Relaxed crystal structures

BaYCuFeO5 (P4/nmm), relaxed in r2SCAN:
{"group": "P4/nmm", "origin": 2, "cell": {"a": 5.476, "c": 7.618}, "sites": [["Ba", "2a", 0.75, 0.25, 0], ["Y", "2b", 0.75, 0.25, 0.5], ["Fe", "2c", 0.25, 0.25, 0.2582], ["Cu", "2c", 0.25, 0.25, 0.7134], ["O", "2c", 0.25, 0.25, 0.0146], ["O", "8j", 0.4974, 0.4974, 0.3148]]}

BaYCuMnO5 (P4/nmm), relaxed in r2SCAN:
{"group": "P4/nmm", "origin": 2, "cell": {"a": 5.494, "c": 7.451}, "sites": [["Ba", "2a", 0.75, 0.25, 0], ["Y", "2b", 0.75, 0.25, 0.5], ["Mn", "2c", 0.25, 0.25, 0.2666], ["Cu", "2c", 0.25, 0.25, 0.7325], ["O", "2c", 0.25, 0.25, 0.0147], ["O", "8j", 0.4914, 0.4914, 0.3116]]}

BaCaCuMnO5 (P4/nmm), relaxed in r2SCAN:
{"group": "P4/nmm", "origin": 2, "cell": {"a": 5.421, "c": 7.556}, "sites": [["Ba", "2a", 0.75, 0.25, 0], ["Ca", "2b", 0.75, 0.25, 0.5], ["Mn", "2c", 0.25, 0.25, 0.2565], ["Cu", "2c", 0.25, 0.25, 0.7292], ["O", "2c", 0.25, 0.25, 0.0225], ["O", "8j", 0.4916, 0.4916, 0.3005]]}

BaLaCuMnO6 (F-43m), relaxed in r2SCAN:
{"group": "F-43m", "cell": {"a": 7.773}, "sites": [["Ba", "4c", 0.25, 0.25, 0.25], ["La", "4d", 0.75, 0.75, 0.75], ["Mn", "4a", 0, 0, 0], ["Cu", "4b", 0.5, 0.5, 0.5], ["O", "24f", 0.2451, 0, 0]]}

Ba3CuMn2O9 (P63/mmc), relaxed in r2SCAN:
{"group": "P6_3/mmc", "cell": {"a": 5.66, "c": 13.651}, "sites": [["Ba", "2b", 0, 0, 0.25], ["Ba", "4f", "1/3", "2/3", 0.9082], ["Cu", "2a", 0, 0, 0], ["Mn", "4f", "1/3", "2/3", 0.1528], ["O", "6h", 0.4772, 0.9544, 0.25], ["O", "12k", 0.1715, 0.343, 0.4147]]}

Ba3CuMnSbO9 (Cmc21), relaxed in r2SCAN:
{"group": "Cmc2_1", "cell": {"a": 5.719, "b": 10.021, "c": 14.028}, "sites": [["Ba", "4a", 0, 0.0058, 0], ["Ba", "4a", 0, 0.3273, 0.332], ["Ba", "4a", 0, 0.3349, 0.6503], ["Cu", "4a", 0, 0.0138, 0.7465], ["Mn", "4a", 0, 0.3327, 0.098], ["Sb", "4a", 0, 0.3432, 0.9021], ["O", "4a", 0, 0.1749, 0.8278], ["O", "4a", 0, 0.1819, 0.1624], ["O", "4a", 0, 0.4909, 0.997], ["O", "8b", 0.2213, 0.2663, 0.0003], ["O", "8b", 0.2427, 0.4207, 0.1587], ["O", "8b", 0.2475, 0.079, 0.3275]]}

BaYCuMnO5 (P4/nmm), relaxed in HSE06:
{"group": "P4/nmm", "origin": 2, "cell": {"a": 5.419, "c": 7.747}, "sites": [["Ba", "2a", 0.75, 0.25, 0], ["Y", "2b", 0.75, 0.25, 0.5], ["Mn", "2c", 0.25, 0.25, 0.269], ["Cu", "2c", 0.25, 0.25, 0.7326], ["O", "2c", 0.25, 0.25, 0.0106], ["O", "8j", 0.4949, 0.4949, 0.3184]]}

BaCuCrTe3 (Cmcm), relaxed in r2SCAN:
{"group": "Cmcm", "cell": {"a": 4.282, "b": 14.368, "c": 10.914}, "sites": [["Ba", "4c", 0, 0.7579, 0.25], ["Cu", "4c", 0, 0.4625, 0.25], ["Cr", "4a", 0, 0, 0], ["Te", "4c", 0, 0.0637, 0.25], ["Te", "8f", 0, 0.3741, 0.0423]]}

Ba2CuOsO6 (I4/mmm), relaxed in r2SCANh:
{"group": "I4/mmm", "cell": {"a": 5.555, "c": 8.559}, "sites": [["Ba", "4d", 0, 0.5, 0.25], ["Cu", "2a", 0, 0, 0], ["Os", "2b", 0, 0, 0.5], ["O", "4e", 0, 0, 0.2799], ["O", "8h", 0.2532, 0.2532, 0]]}

Ba3CuIrO6 (C2/c), relaxed in r2SCAN:
{"group": "C2/c", "cell": {"a": 9.645, "b": 10.265, "c": 6.978, "beta": 93.06}, "sites": [["Ba", "8f", 0.3175, 0.0773, 0.6233], ["Ba", "4e", 0, 0.1031, 0.25], ["Ir", "4c", 0.25, 0.25, 0], ["Cu", "4e", 0.5, 0.1902, 0.25], ["O", "8f", 0.3489, 0.4176, 0.0709], ["O", "8f", 0.4404, 0.1664, 0.9748], ["O", "8f", 0.2939, 0.1844, 0.273]]}
